Relaxed structures: R-3c Zr3O(0001) on R-3m GeSb2Te4(0001)

4 cells of Zr3O(0001) on 7 of GeSb2Te4(0001), with [1-210] along [41-50]; the film is strained by −0.1% and −0.1% in the plane and +0.2% along its normal. The learned potential PET-MAD placed the film on the substrate, for up to three pairs of terminations. DFT then relaxed up to 6 Å on each side of the interface, with the rest of the substrate held and the rest of the film rigid, and the same atoms of each slab alone.

The interface (14 Ge, 20 O, 28 Sb, 56 Te and 60 Zr atoms), relaxed in r2SCAN+rVV10:
178
Lattice="-2.1299 11.0674 0 -8.5197 -7.3783 0 0 0 51.84" pbc="T T F"
Te -8.518 -4.918 6.553
Te -6.388 -1.229 6.553
Te -2.128 -1.229 6.553
Te -8.518 2.46 6.553
Te -4.258 2.46 6.553
Te -6.388 6.149 6.553
Te -2.128 6.149 6.553
Sb -8.514 -2.457 8.253
Sb -4.254 -2.457 8.253
Sb -6.384 1.232 8.253
Sb -2.124 1.232 8.253
Sb -8.514 4.921 8.253
Sb -4.254 4.921 8.253
Sb -2.124 8.61 8.253
Te -8.518 -7.376 10.263
Te -6.388 -3.687 10.263
Te -8.518 0.002 10.263
Te -4.258 0.002 10.263
Te -6.388 3.691 10.263
Te -2.129 3.692 10.263
Te -4.259 7.381 10.263
Ge -8.52 -4.919 11.919
Ge -6.39 -1.23 11.919
Ge -2.13 -1.23 11.919
Ge -8.52 2.459 11.919
Ge -4.26 2.459 11.919
Ge -6.39 6.148 11.919
Ge -2.13 6.149 11.919
Te -8.52 -2.459 13.608
Te -4.26 -2.459 13.608
Te -6.39 1.23 13.608
Te -2.13 1.23 13.608
Te -8.52 4.919 13.608
Te -4.26 4.919 13.608
Te -2.13 8.608 13.608
Sb -6.39 -3.689 15.617
Sb -8.52 0 15.617
Sb -4.26 0 15.617
Sb 0 0 15.617
Sb -6.39 3.689 15.617
Sb -2.13 3.689 15.617
Sb -4.26 7.378 15.617
Te -8.52 -4.919 17.317
Te -6.39 -1.23 17.317
Te -2.13 -1.23 17.317
Te -8.52 2.459 17.317
Te -4.26 2.459 17.317
Te -6.39 6.148 17.317
Te -2.13 6.149 17.317
Te -8.52 -2.459 20.272
Te -4.26 -2.459 20.272
Te -6.39 1.23 20.272
Te -2.13 1.23 20.272
Te -8.52 4.919 20.272
Te -4.26 4.919 20.272
Te -2.13 8.608 20.272
Sb -6.39 -3.689 21.972
Sb -8.52 0 21.972
Sb -4.26 0 21.972
Sb 0 0 21.972
Sb -6.39 3.689 21.972
Sb -2.13 3.689 21.972
Sb -4.26 7.378 21.972
Te -8.52 -4.919 23.981
Te -6.39 -1.23 23.981
Te -2.13 -1.23 23.981
Te -8.52 2.459 23.981
Te -4.26 2.459 23.981
Te -6.39 6.148 23.981
Te -2.13 6.149 23.981
Ge -8.52 -2.459 25.669
Ge -4.26 -2.459 25.669
Ge -6.39 1.23 25.669
Ge -2.13 1.23 25.669
Ge -8.52 4.919 25.669
Ge -4.26 4.919 25.669
Ge -2.13 8.608 25.669
Te -0.018 0.017 27.132
Te -8.557 0.019 27.287
Te -6.366 -3.676 27.364
Te -2.178 3.622 27.357
Te -6.346 3.711 27.402
Te -4.31 7.435 27.364
Te -4.209 0.023 27.452
Sb -4.363 2.5 29.015
Sb -5.82 -1.519 29.351
Sb -6.265 7.19 29.432
Sb -8.502 1.923 29.637
Sb -8.786 -4.096 29.744
Sb -1.676 5.602 29.653
Sb -2.649 10 29.704
Te -9.017 -0.199 31.921
Te -5.377 0.555 31.934
Te -7.919 4.067 31.906
Te -4.218 4.746 31.922
Te -6.818 -3.392 32.008
Te -1.787 1.41 32.026
Te -4.731 8.456 31.986
Zr -4.872 -1.784 33.944
Zr -5.948 3.591 33.985
Zr -5.797 -4.999 34.13
Zr -1.731 -0.892 34.136
Zr -8.153 -2.127 34.18
Zr -7.163 0.692 34.162
Zr -3.772 1.294 34.2
Zr -9.23 3.115 34.193
Zr -2.614 4.295 34.191
Zr -4.944 6.617 34.155
Zr -2.046 7.488 34.222
Zr -8.844 -5.266 34.263
O -4.524 -3.589 35.364
O -5.635 1.925 35.42
O -0.271 0.196 35.47
O -1.407 5.703 35.481
Zr -6.311 -3.011 36.603
Zr -3.145 -2.309 36.627
Zr -8.563 -0.413 36.72
Zr -5.232 0.119 36.669
Zr -2.04 0.777 36.727
Zr -7.375 2.567 36.7
Zr -4.276 3.238 36.669
Zr -2.048 9.433 36.74
Zr -7.407 -5.991 36.778
Zr -0.951 3.893 36.764
Zr -6.299 5.686 36.753
Zr -3.143 6.216 36.763
O -7.728 -4.139 38.011
O -3.487 -0.483 37.967
O -8.813 1.392 38.008
O -4.556 5.043 38.018
Zr -6.003 -4.802 39.304
Zr -8.058 -2.328 39.304
Zr -4.914 -1.655 39.304
Zr -1.744 -1.113 39.304
Zr -7.068 0.732 39.304
Zr -3.798 1.361 39.304
Zr -0.654 2.034 39.304
Zr -9.123 3.205 39.304
Zr -5.979 3.879 39.304
Zr -2.808 4.421 39.304
Zr -4.863 6.894 39.304
Zr -1.719 7.568 39.304
O -6.682 -1.084 40.601
O -2.422 2.605 40.601
O -7.747 4.449 40.601
O -3.487 8.138 40.601
Zr -7.38 -6.053 41.889
Zr -6.279 -2.895 41.886
Zr -3.12 -2.364 41.889
Zr -8.445 -0.52 41.889
Zr -5.307 0.165 41.885
Zr -2.019 0.794 41.886
Zr -7.344 2.639 41.886
Zr -4.185 3.17 41.889
Zr -1.047 3.854 41.885
Zr -6.372 5.699 41.885
Zr -3.084 6.328 41.886
Zr -2.112 9.388 41.885
O -4.551 -3.546 43.137
O -0.291 0.143 43.137
O -5.615 1.988 43.137
O -1.356 5.677 43.137
Zr -6.024 -4.725 44.418
Zr -8.106 -2.381 44.413
Zr -4.834 -1.676 44.411
Zr -1.764 -1.035 44.418
Zr -7.089 0.809 44.418
Zr -3.846 1.308 44.413
Zr -0.574 2.013 44.411
Zr -9.171 3.153 44.413
Zr -5.899 3.858 44.411
Zr -2.829 4.498 44.418
Zr -4.911 6.842 44.413
Zr -1.639 7.547 44.411
O -7.744 -4.159 45.423
O -3.484 -0.47 45.423
O -8.809 1.374 45.423
O -4.549 5.064 45.423

The strained slab of R-3c Zr3O(0001) alone (20 O and 60 Zr atoms), relaxed in r2SCAN+rVV10:
80
Lattice="-2.1299 11.0674 0 -8.5197 -7.3783 0 0 0 25.6" pbc="T T F"
Zr -5.885 -4.651 7.19
Zr -8.046 -2.18 7.181
Zr -4.85 -1.603 7.178
Zr -1.625 -0.962 7.19
Zr -6.949 0.883 7.19
Zr -3.786 1.509 7.181
Zr -0.59 2.086 7.178
Zr -9.111 3.354 7.181
Zr -5.915 3.93 7.178
Zr -2.689 4.572 7.19
Zr -4.852 7.043 7.181
Zr -1.655 7.62 7.178
O -4.484 -3.423 8.446
O -0.225 0.266 8.446
O -5.55 2.111 8.446
O -1.29 5.8 8.446
Zr -7.368 -5.855 9.68
Zr -6.259 -2.858 9.685
Zr -3.109 -2.166 9.681
Zr -8.433 -0.322 9.68
Zr -5.146 0.291 9.684
Zr -1.999 0.831 9.685
Zr -7.324 2.676 9.685
Zr -4.173 3.367 9.68
Zr -0.886 3.98 9.684
Zr -6.211 5.825 9.684
Zr -3.064 6.365 9.685
Zr -1.951 9.514 9.684
O -7.678 -4.036 10.991
O -3.418 -0.347 10.991
O -8.743 1.498 10.991
O -4.483 5.187 10.991
Zr -5.938 -4.68 12.303
Zr -7.993 -2.206 12.304
Zr -4.848 -1.533 12.304
Zr -1.678 -0.991 12.303
Zr -7.003 0.854 12.303
Zr -3.733 1.483 12.304
Zr -0.588 2.156 12.304
Zr -9.058 3.327 12.304
Zr -5.913 4.001 12.304
Zr -2.743 4.543 12.303
Zr -4.798 7.016 12.304
Zr -1.653 7.69 12.304
O -6.616 -0.962 13.601
O -2.356 2.727 13.601
O -7.681 4.571 13.601
O -3.421 8.26 13.601
Zr -7.314 -5.931 14.889
Zr -6.214 -2.773 14.886
Zr -3.054 -2.242 14.889
Zr -8.379 -0.398 14.889
Zr -5.241 0.287 14.885
Zr -1.954 0.916 14.886
Zr -7.279 2.761 14.886
Zr -4.12 3.292 14.889
Zr -0.981 3.976 14.885
Zr -6.306 5.821 14.885
Zr -3.019 6.45 14.886
Zr -2.046 9.51 14.885
O -4.485 -3.424 16.137
O -0.225 0.265 16.137
O -5.55 2.11 16.137
O -1.29 5.799 16.137
Zr -5.959 -4.603 17.418
Zr -8.041 -2.259 17.413
Zr -4.768 -1.554 17.411
Zr -1.699 -0.913 17.418
Zr -7.024 0.931 17.418
Zr -3.781 1.43 17.413
Zr -0.508 2.135 17.411
Zr -9.106 3.275 17.413
Zr -5.833 3.98 17.411
Zr -2.764 4.62 17.418
Zr -4.846 6.964 17.413
Zr -1.573 7.669 17.411
O -7.678 -4.037 18.423
O -3.418 -0.348 18.423
O -8.743 1.496 18.423
O -4.483 5.186 18.423

The interface (14 Ge, 20 O, 28 Sb, 56 Te and 60 Zr atoms), relaxed in r2SCAN+rVV10:
178
Lattice="-2.1299 11.0674 0 -8.5197 -7.3783 0 0 0 51.2" pbc="T T F"
Te -8.518 -4.918 6.803
Te -6.388 -1.229 6.803
Te -2.128 -1.229 6.803
Te -8.518 2.46 6.803
Te -4.258 2.46 6.803
Te -6.388 6.149 6.803
Te -2.128 6.149 6.803
Sb -8.514 -2.457 8.502
Sb -4.254 -2.457 8.502
Sb -6.384 1.232 8.502
Sb -2.124 1.232 8.502
Sb -8.514 4.921 8.502
Sb -4.254 4.921 8.502
Sb -2.124 8.61 8.502
Te -8.518 -7.376 10.512
Te -6.388 -3.687 10.512
Te -8.518 0.002 10.512
Te -4.258 0.002 10.512
Te -6.388 3.691 10.512
Te -2.129 3.692 10.512
Te -4.259 7.381 10.512
Ge -8.52 -4.919 12.168
Ge -6.39 -1.23 12.168
Ge -2.13 -1.23 12.168
Ge -8.52 2.459 12.168
Ge -4.26 2.459 12.168
Ge -6.39 6.148 12.168
Ge -2.13 6.149 12.168
Te -8.52 -2.459 13.857
Te -4.26 -2.459 13.857
Te -6.39 1.23 13.857
Te -2.13 1.23 13.857
Te -8.52 4.919 13.857
Te -4.26 4.919 13.857
Te -2.13 8.608 13.857
Sb -6.39 -3.689 15.866
Sb -8.52 0 15.866
Sb -4.26 0 15.866
Sb 0 0 15.866
Sb -6.39 3.689 15.866
Sb -2.13 3.689 15.866
Sb -4.26 7.378 15.866
Te -8.52 -4.919 17.566
Te -6.39 -1.23 17.566
Te -2.13 -1.23 17.566
Te -8.52 2.459 17.566
Te -4.26 2.459 17.566
Te -6.39 6.148 17.566
Te -2.13 6.149 17.566
Te -8.52 -2.459 20.521
Te -4.26 -2.459 20.521
Te -6.39 1.23 20.521
Te -2.13 1.23 20.521
Te -8.52 4.919 20.521
Te -4.26 4.919 20.521
Te -2.13 8.608 20.521
Sb -6.39 -3.689 22.221
Sb -8.52 0 22.221
Sb -4.26 0 22.221
Sb 0 0 22.221
Sb -6.39 3.689 22.221
Sb -2.13 3.689 22.221
Sb -4.26 7.378 22.221
Te -8.52 -4.919 24.23
Te -6.39 -1.23 24.23
Te -2.13 -1.23 24.23
Te -8.52 2.459 24.23
Te -4.26 2.459 24.23
Te -6.39 6.148 24.23
Te -2.13 6.149 24.23
Ge -8.52 -2.459 25.919
Ge -4.26 -2.459 25.919
Ge -6.39 1.23 25.919
Ge -2.13 1.23 25.919
Ge -8.52 4.919 25.919
Ge -4.26 4.919 25.919
Ge -2.13 8.608 25.919
Te -4.264 7.353 27.444
Te -8.482 0.033 27.476
Te -2.198 10.982 27.51
Te -6.411 -3.63 27.598
Te -4.281 0.04 27.693
Te -6.416 3.64 27.703
Te -2.191 3.675 27.708
Sb -4.247 2.474 29.352
Sb -6.218 6.775 29.598
Sb -8.836 2.976 29.713
Sb -1.637 6.254 29.723
Sb -8.081 -5.503 29.77
Sb -2.741 -1.815 29.859
Sb -7.277 -1.309 29.943
Te -1.734 1.293 31.565
Te -2.218 8.573 31.64
Te -6.477 -3.992 31.711
Te -7.189 1.237 31.755
Te -4.626 -1.044 31.928
Te -6.295 4.455 31.914
Te -2.923 4.853 31.874
O -8.328 -1.689 33.137
O -9.426 3.848 33.092
O -5.138 7.5 33.145
O -4.076 1.985 33.201
Zr -9.006 2.052 34.008
Zr -7.994 -3.455 34.135
Zr -4.743 -3.009 34.105
Zr -6.952 -0.513 34.114
Zr -0.49 0.662 34.066
Zr -5.786 2.546 34.097
Zr -2.663 3.158 34.142
Zr -8.081 5.062 34.061
Zr -4.755 5.729 34.08
Zr -1.549 6.272 34.067
Zr -3.82 8.732 34.099
Zr -3.63 0.237 34.175
O -6.222 -4.179 35.378
O -1.915 -0.487 35.426
O -7.259 1.37 35.364
O -2.997 5.066 35.378
Zr -8.698 0.2 36.637
Zr -7.582 3.196 36.645
Zr -7.632 -5.344 36.672
Zr -6.515 -2.345 36.662
Zr -3.369 -1.675 36.679
Zr -5.53 0.725 36.666
Zr -2.231 1.346 36.693
Zr -4.427 3.871 36.67
Zr -1.268 4.439 36.667
Zr -6.602 6.237 36.652
Zr -3.321 6.883 36.656
Zr -2.314 9.939 36.67
O -5.14 -1.093 37.961
O -0.873 2.611 37.968
O -6.201 4.441 37.957
O -1.938 8.125 37.959
Zr -8.016 -3.537 39.266
Zr -4.746 -2.908 39.266
Zr -6.9 -0.521 39.266
Zr -3.756 0.152 39.266
Zr -0.486 0.781 39.266
Zr -9.081 1.997 39.266
Zr -5.811 2.626 39.266
Zr -2.64 3.168 39.266
Zr -7.965 5.013 39.266
Zr -4.821 5.686 39.266
Zr -1.551 6.315 39.266
Zr -3.705 8.702 39.266
O -8.33 -1.701 40.566
O -4.07 1.988 40.566
O -9.395 3.832 40.566
O -5.135 7.521 40.566
Zr -6.592 -2.362 41.847
Zr -5.505 0.802 41.848
Zr -2.332 1.327 41.847
Zr -7.657 3.171 41.847
Zr -1.245 4.492 41.848
Zr -6.57 6.336 41.848
Zr -3.397 6.861 41.847
Zr -2.31 10.025 41.848
Zr -7.57 -5.408 41.857
Zr -3.31 -1.719 41.857
Zr -8.635 0.125 41.857
Zr -4.375 3.814 41.857
O -6.197 -4.164 43.092
O -1.937 -0.475 43.092
O -7.262 1.37 43.092
O -3.002 5.059 43.092
Zr -7.946 -3.553 44.392
Zr -4.795 -2.954 44.391
Zr -6.902 -0.466 44.387
Zr -3.687 0.136 44.392
Zr -0.535 0.735 44.391
Zr -9.011 1.98 44.392
Zr -5.859 2.58 44.391
Zr -2.642 3.223 44.387
Zr -7.966 5.068 44.387
Zr -4.752 5.669 44.392
Zr -1.6 6.269 44.391
Zr -3.707 8.757 44.387

The strained slab of R-3c Zr3O(0001) alone (20 O and 60 Zr atoms), relaxed in r2SCAN+rVV10:
80
Lattice="-2.1299 11.0674 0 -8.5197 -7.3783 0 0 0 25.6" pbc="T T F"
O -8.344 -1.714 7.147
O -4.085 1.975 7.147
O -9.409 3.82 7.147
O -5.149 7.509 7.147
Zr -7.958 -3.487 8.151
Zr -4.745 -3.01 8.155
Zr -6.993 -0.502 8.153
Zr -3.699 0.202 8.151
Zr -0.485 0.679 8.155
Zr -9.024 2.047 8.151
Zr -5.81 2.524 8.154
Zr -2.733 3.187 8.153
Zr -8.058 5.032 8.153
Zr -4.764 5.736 8.15
Zr -1.55 6.213 8.154
Zr -3.799 8.721 8.153
O -6.211 -4.179 9.443
O -1.952 -0.49 9.443
O -7.277 1.355 9.443
O -3.017 5.044 9.443
Zr -7.64 -5.37 10.687
Zr -6.53 -2.342 10.684
Zr -3.38 -1.681 10.687
Zr -8.705 0.164 10.687
Zr -5.528 0.713 10.683
Zr -2.271 1.347 10.684
Zr -7.595 3.191 10.684
Zr -4.445 3.853 10.687
Zr -1.268 4.402 10.683
Zr -6.593 6.247 10.683
Zr -3.336 6.88 10.684
Zr -2.333 9.936 10.683
O -5.146 -1.102 11.988
O -0.886 2.587 11.988
O -6.21 4.432 11.988
O -1.951 8.121 11.988
Zr -8.026 -3.548 13.296
Zr -4.756 -2.919 13.295
Zr -6.91 -0.532 13.295
Zr -3.766 0.142 13.296
Zr -0.496 0.77 13.295
Zr -9.091 1.986 13.296
Zr -5.821 2.615 13.295
Zr -2.65 3.158 13.295
Zr -7.975 5.002 13.295
Zr -4.831 5.675 13.296
Zr -1.561 6.304 13.295
Zr -3.715 8.691 13.295
O -8.34 -1.712 14.595
O -4.08 1.977 14.595
O -9.405 3.821 14.595
O -5.145 7.51 14.595
Zr -7.58 -5.419 15.887
Zr -6.602 -2.373 15.877
Zr -3.32 -1.73 15.887
Zr -8.645 0.114 15.887
Zr -5.515 0.792 15.878
Zr -2.342 1.316 15.877
Zr -7.667 3.16 15.877
Zr -4.385 3.804 15.887
Zr -1.255 4.481 15.878
Zr -6.58 6.325 15.878
Zr -3.407 6.85 15.877
Zr -2.32 10.014 15.878
O -6.207 -4.175 17.122
O -1.947 -0.486 17.122
O -7.272 1.359 17.122
O -3.012 5.048 17.122
Zr -7.956 -3.564 18.421
Zr -4.805 -2.965 18.421
Zr -6.912 -0.477 18.417
Zr -3.697 0.125 18.421
Zr -0.545 0.724 18.421
Zr -9.021 1.969 18.421
Zr -5.87 2.569 18.421
Zr -2.652 3.212 18.417
Zr -7.976 5.057 18.417
Zr -4.761 5.658 18.421
Zr -1.61 6.258 18.421
Zr -3.717 8.746 18.417
